Relaxed structures from a DFT study of Cl2 adsorbed on β-Si3N4(0001) with 6.0 OH and 6.0 NH per nm²

They can include metastable forms and reference structures, such as a clean host or a free molecule. Learned potentials proposed many of the starting structures, and made any amorphous part.

A slab (Cl2H36N60O9Si45), relaxed in r2SCAN+rVV10 with the first 60 atoms held:
152
Lattice="13.1581 0 0 -6.5791 11.3953 0 0 0 25" pbc="T T F"
H 10.907 0.976 5
H 6.859 1.361 5
H 1.971 1.461 5
H 4.328 4.775 5
H 0.28 5.159 5
H 8.55 5.26 5
H -2.251 8.573 5
H 6.859 8.957 5
H 1.971 9.058 5
H 4.546 1.866 5.36
H -0.657 2.727 5.36
H 9.268 3.005 5.359
H -2.033 5.664 5.36
H 5.922 6.525 5.36
H 2.689 6.803 5.359
H 4.546 9.463 5.36
H -0.657 10.323 5.36
H -3.89 10.602 5.359
N 8.772 0 6.197
Si 10.487 0.212 6.197
Si 7.731 1.379 6.197
Si 1.52 2.207 6.197
N -0.203 2.392 6.197
N 4.609 2.426 6.197
N 8.752 2.779 6.197
N 2.193 3.798 6.197
Si 3.908 4.011 6.197
Si 1.152 5.177 6.197
Si 8.099 6.006 6.197
N -1.97 6.225 6.197
N 6.376 6.191 6.197
N 2.173 6.577 6.197
N -4.386 7.597 6.197
Si -2.672 7.809 6.197
Si 7.731 8.975 6.197
Si 1.52 9.804 6.197
N -0.203 9.989 6.197
N 4.609 10.023 6.197
N -4.406 10.375 6.197
N 4.386 0 7.649
N 10.985 1.02 7.649
N 1.97 1.372 7.649
N 6.782 1.406 7.649
Si 5.059 1.591 7.649
Si -1.152 2.42 7.649
Si 9.251 3.586 7.649
N -2.193 3.799 7.649
N 4.406 4.818 7.649
N 0.203 5.205 7.649
N 8.549 5.171 7.649
Si -1.52 5.389 7.649
Si 5.427 6.218 7.649
Si 2.672 7.384 7.649
N 4.386 7.597 7.649
N -2.173 8.617 7.649
N 1.97 8.969 7.649
N 6.782 9.003 7.649
Si 5.059 9.188 7.649
Si -1.152 10.017 7.649
Si -3.908 11.183 7.649
N 8.772 0 9.118
Si 10.492 0.198 9.098
Si 7.739 1.39 9.098
Si 1.505 2.21 9.098
N -0.221 2.398 9.098
N 4.615 2.408 9.101
N 8.764 2.792 9.099
N 2.193 3.799 9.119
Si 3.914 3.996 9.1
Si 1.161 5.189 9.098
Si 8.083 6.008 9.098
N -1.966 6.207 9.099
N 6.357 6.195 9.101
N 2.187 6.59 9.1
N -4.386 7.597 9.121
Si -2.665 7.796 9.098
Si 7.74 8.988 9.098
Si 1.505 9.806 9.098
N -0.221 9.994 9.101
N 4.614 10.005 9.101
N -4.393 10.389 9.1
N 10.996 0.994 10.547
N 1.942 1.378 10.549
N 0.22 5.228 10.548
N 1.942 8.973 10.549
N 6.8 1.426 10.551
Si 5.079 1.588 10.567
Si -1.166 2.405 10.56
Si 9.243 3.606 10.562
N 4.416 4.792 10.552
N 8.521 5.176 10.55
Si -1.5 5.383 10.56
Si 5.414 6.202 10.565
Si 2.665 7.403 10.564
N -2.162 8.59 10.552
N 6.801 9.022 10.55
Si 5.08 9.183 10.565
Si -1.165 10.003 10.565
Si -3.915 11.204 10.563
N 4.386 0 10.662
N 10.964 3.798 10.656
N 4.386 7.596 10.664
Si 10.472 0.222 12.014
Si 7.735 1.36 12.016
Si 1.531 2.22 12.015
N -0.171 2.424 11.964
N 4.569 2.444 11.97
N 8.759 2.735 11.968
Si 3.89 4.017 12.019
Si 1.151 5.158 12.016
Si 8.116 6.015 12.019
N -2.017 6.235 11.964
N 6.413 6.218 11.971
N 2.177 6.533 11.97
Si -2.688 7.812 12.014
Si 7.732 8.957 12.018
Si 1.538 9.815 12.016
N -0.168 10.013 11.973
N 4.571 10.041 11.97
N -4.404 10.331 11.964
N 8.775 -0.001 12.135
N 2.191 3.8 12.142
N -4.384 7.597 12.153
H 9.528 2.644 12.631
H -0.478 3.133 12.63
H -2.475 5.614 12.63
H 2.945 6.441 12.634
H 6.106 6.928 12.636
H 4.108 9.422 12.635
H -0.48 10.714 12.646
H 4.139 1.824 12.656
H -3.655 10.29 12.653
H -1.263 8.961 13.192
H 1.839 0.454 13.288
O 10.924 1.092 13.318
O 6.781 1.31 13.335
O 2.033 1.401 13.329
H 11.842 1.4 13.253
H 6.062 1.957 13.332
H 8.45 4.236 13.251
O 4.344 4.887 13.324
O 0.171 5.118 13.32
H 5.262 5.193 13.257
O 8.64 5.185 13.322
H -0.553 5.761 13.257
H 1.871 8.04 13.256
O -2.179 8.652 13.324
O 6.755 8.917 13.324
O 2.065 8.989 13.321
H 6.03 9.559 13.258
Cl -2.29 10.954 14.835
Cl 4.402 1.388 15.638

A slab (Cl2H36N60O9Si45), relaxed in r2SCAN+rVV10 with the first 60 atoms held:
152
Lattice="13.1581 0 0 -6.5791 11.3953 0 0 0 25" pbc="T T F"
H 10.907 0.976 5
H 6.859 1.361 5
H 1.971 1.461 5
H 4.328 4.775 5
H 0.28 5.159 5
H 8.55 5.26 5
H -2.251 8.573 5
H 6.859 8.957 5
H 1.971 9.058 5
H 4.546 1.866 5.36
H -0.657 2.727 5.36
H 9.268 3.005 5.359
H -2.033 5.664 5.36
H 5.922 6.525 5.36
H 2.689 6.803 5.359
H 4.546 9.463 5.36
H -0.657 10.323 5.36
H -3.89 10.602 5.359
N 8.772 0 6.197
Si 10.487 0.212 6.197
Si 7.731 1.379 6.197
Si 1.52 2.207 6.197
N -0.203 2.392 6.197
N 4.609 2.426 6.197
N 8.752 2.779 6.197
N 2.193 3.798 6.197
Si 3.908 4.011 6.197
Si 1.152 5.177 6.197
Si 8.099 6.006 6.197
N -1.97 6.225 6.197
N 6.376 6.191 6.197
N 2.173 6.577 6.197
N -4.386 7.597 6.197
Si -2.672 7.809 6.197
Si 7.731 8.975 6.197
Si 1.52 9.804 6.197
N -0.203 9.989 6.197
N 4.609 10.023 6.197
N -4.406 10.375 6.197
N 4.386 0 7.649
N 10.985 1.02 7.649
N 1.97 1.372 7.649
N 6.782 1.406 7.649
Si 5.059 1.591 7.649
Si -1.152 2.42 7.649
Si 9.251 3.586 7.649
N -2.193 3.799 7.649
N 4.406 4.818 7.649
N 0.203 5.205 7.649
N 8.549 5.171 7.649
Si -1.52 5.389 7.649
Si 5.427 6.218 7.649
Si 2.672 7.384 7.649
N 4.386 7.597 7.649
N -2.173 8.617 7.649
N 1.97 8.969 7.649
N 6.782 9.003 7.649
Si 5.059 9.188 7.649
Si -1.152 10.017 7.649
Si -3.908 11.183 7.649
N 8.772 0 9.119
Si 10.493 0.198 9.098
Si 7.74 1.39 9.098
Si 1.505 2.209 9.098
N -0.221 2.397 9.1
N 4.614 2.41 9.101
N 8.767 2.79 9.1
N 2.192 3.798 9.116
Si 3.912 3.998 9.099
Si 1.161 5.189 9.098
Si 8.083 6.008 9.096
N -1.966 6.207 9.1
N 6.358 6.193 9.099
N 2.186 6.59 9.1
N -4.386 7.597 9.121
Si -2.666 7.796 9.099
Si 7.739 8.988 9.1
Si 1.505 9.806 9.098
N -0.221 9.996 9.101
N 4.614 10.005 9.101
N -4.391 10.388 9.1
N 10.994 0.996 10.549
N 1.944 1.375 10.548
N 4.41 4.796 10.55
N 0.22 5.227 10.548
N 8.53 5.174 10.545
N 1.943 8.974 10.549
N 6.801 1.432 10.551
Si 5.079 1.592 10.568
Si -1.162 2.404 10.564
Si 9.249 3.604 10.561
Si -1.499 5.387 10.563
Si 5.414 6.202 10.564
Si 2.664 7.403 10.565
N -2.163 8.593 10.55
N 6.8 9.025 10.551
Si 5.079 9.183 10.566
Si -1.164 10.004 10.565
Si -3.914 11.201 10.565
N 4.387 0.004 10.667
N -2.19 3.798 10.664
N 4.385 7.596 10.663
Si 10.471 0.221 12.016
Si 7.732 1.361 12.018
Si 1.539 2.218 12.014
N -0.166 2.415 11.971
N 4.577 2.454 11.976
N 8.762 2.739 11.975
Si 3.89 4.027 12.019
Si 1.152 5.157 12.014
Si 8.114 6.021 12.003
N -2.009 6.245 11.968
N 6.42 6.211 11.951
N 2.174 6.535 11.971
Si -2.687 7.821 12.018
Si 7.727 8.953 12.021
Si 1.538 9.816 12.016
N -0.165 10.018 11.97
N 4.569 10.042 11.97
N -4.402 10.328 11.969
N 8.773 0.003 12.14
N 2.192 3.799 12.129
N -4.384 7.596 12.15
H 4.112 1.835 12.641
H 9.543 2.624 12.622
H -0.47 3.127 12.634
H -2.461 5.624 12.639
H 2.939 6.449 12.64
H 4.113 9.422 12.639
H -3.636 10.242 12.637
H -0.472 10.727 12.636
H 6.077 6.844 12.671
H 8.473 4.209 13.179
H 1.872 0.446 13.261
O 10.921 1.095 13.319
O 6.756 1.32 13.324
O 2.07 1.394 13.319
H 11.841 1.399 13.256
H 6.032 1.963 13.262
O 4.286 4.893 13.343
O 0.174 5.109 13.32
O 8.634 5.164 13.306
H -0.543 5.76 13.267
H 1.869 8.044 13.262
O -2.231 8.688 13.323
O 6.756 8.919 13.329
H -1.313 8.995 13.258
O 2.064 8.992 13.322
H 6.034 9.563 13.271
H 5.221 5.089 13.483
Cl 6.934 5.723 15.283
Cl 5.531 6.159 16.654

A slab (Cl2H36N60O9Si45), relaxed in r2SCAN+rVV10 with the first 60 atoms held:
152
Lattice="13.1581 0 0 -6.5791 11.3953 0 0 0 25" pbc="T T F"
H 10.907 0.976 5
H 6.859 1.361 5
H 1.971 1.461 5
H 4.328 4.775 5
H 0.28 5.159 5
H 8.55 5.26 5
H -2.251 8.573 5
H 6.859 8.957 5
H 1.971 9.058 5
H 4.546 1.866 5.36
H -0.657 2.727 5.36
H 9.268 3.005 5.359
H -2.033 5.664 5.36
H 5.922 6.525 5.36
H 2.689 6.803 5.359
H 4.546 9.463 5.36
H -0.657 10.323 5.36
H -3.89 10.602 5.359
N 8.772 0 6.197
Si 10.487 0.212 6.197
Si 7.731 1.379 6.197
Si 1.52 2.207 6.197
N -0.203 2.392 6.197
N 4.609 2.426 6.197
N 8.752 2.779 6.197
N 2.193 3.798 6.197
Si 3.908 4.011 6.197
Si 1.152 5.177 6.197
Si 8.099 6.006 6.197
N -1.97 6.225 6.197
N 6.376 6.191 6.197
N 2.173 6.577 6.197
N -4.386 7.597 6.197
Si -2.672 7.809 6.197
Si 7.731 8.975 6.197
Si 1.52 9.804 6.197
N -0.203 9.989 6.197
N 4.609 10.023 6.197
N -4.406 10.375 6.197
N 4.386 0 7.649
N 10.985 1.02 7.649
N 1.97 1.372 7.649
N 6.782 1.406 7.649
Si 5.059 1.591 7.649
Si -1.152 2.42 7.649
Si 9.251 3.586 7.649
N -2.193 3.799 7.649
N 4.406 4.818 7.649
N 0.203 5.205 7.649
N 8.549 5.171 7.649
Si -1.52 5.389 7.649
Si 5.427 6.218 7.649
Si 2.672 7.384 7.649
N 4.386 7.597 7.649
N -2.173 8.617 7.649
N 1.97 8.969 7.649
N 6.782 9.003 7.649
Si 5.059 9.188 7.649
Si -1.152 10.017 7.649
Si -3.908 11.183 7.649
N 8.772 0 9.118
Si 10.492 0.198 9.098
Si 7.739 1.39 9.098
Si 1.505 2.21 9.098
N -0.221 2.398 9.098
N 4.614 2.408 9.101
N 8.764 2.792 9.099
N 2.193 3.799 9.119
Si 3.914 3.996 9.1
Si 1.161 5.189 9.098
Si 8.083 6.008 9.098
N -1.966 6.207 9.099
N 6.357 6.196 9.101
N 2.187 6.59 9.1
N -4.386 7.597 9.121
Si -2.665 7.796 9.098
Si 7.74 8.988 9.098
Si 1.504 9.806 9.098
N -0.222 9.993 9.101
N 4.614 10.005 9.101
N -4.393 10.389 9.1
N 10.996 0.994 10.547
N 1.942 1.378 10.549
N 0.22 5.228 10.548
N 1.942 8.973 10.549
N 6.8 1.426 10.551
Si 5.079 1.587 10.567
Si -1.166 2.405 10.56
Si 9.243 3.606 10.562
N 4.416 4.792 10.552
N 8.521 5.176 10.55
Si -1.5 5.383 10.56
Si 5.414 6.202 10.565
Si 2.665 7.403 10.564
N -2.163 8.59 10.552
N 6.8 9.022 10.55
Si 5.08 9.184 10.565
Si -1.165 10.003 10.565
Si -3.915 11.204 10.563
N 4.385 0 10.662
N 10.964 3.798 10.657
N 4.386 7.596 10.664
Si 10.472 0.222 12.015
Si 7.734 1.36 12.016
Si 1.532 2.22 12.015
N -0.171 2.424 11.964
N 4.569 2.444 11.97
N 8.759 2.735 11.968
Si 3.89 4.017 12.019
Si 1.151 5.158 12.016
Si 8.116 6.015 12.019
N -2.016 6.235 11.964
N 6.413 6.218 11.971
N 2.176 6.533 11.97
Si -2.688 7.811 12.014
Si 7.732 8.957 12.018
Si 1.538 9.815 12.016
N -0.167 10.013 11.973
N 4.571 10.042 11.97
N -4.405 10.331 11.964
N 8.775 0 12.136
N 2.192 3.8 12.141
N -4.384 7.597 12.152
H 9.528 2.643 12.632
H -0.478 3.132 12.63
H -2.474 5.614 12.631
H 2.945 6.442 12.635
H 6.105 6.928 12.635
H 4.108 9.422 12.635
H -0.48 10.714 12.646
H 4.138 1.824 12.656
H -3.655 10.29 12.652
H -1.266 8.96 13.197
H 1.84 0.454 13.288
O 10.924 1.092 13.319
O 6.779 1.311 13.334
O 2.034 1.402 13.33
H 11.842 1.4 13.253
H 6.061 1.959 13.327
H 8.45 4.235 13.251
O 4.344 4.887 13.324
O 0.172 5.116 13.32
H 5.262 5.194 13.256
O 8.64 5.185 13.322
H -0.552 5.759 13.259
H 1.871 8.04 13.257
O -2.182 8.652 13.325
O 6.755 8.917 13.324
O 2.066 8.989 13.321
H 6.03 9.559 13.258
Cl -2.289 10.953 14.842
Cl 4.404 1.384 15.652
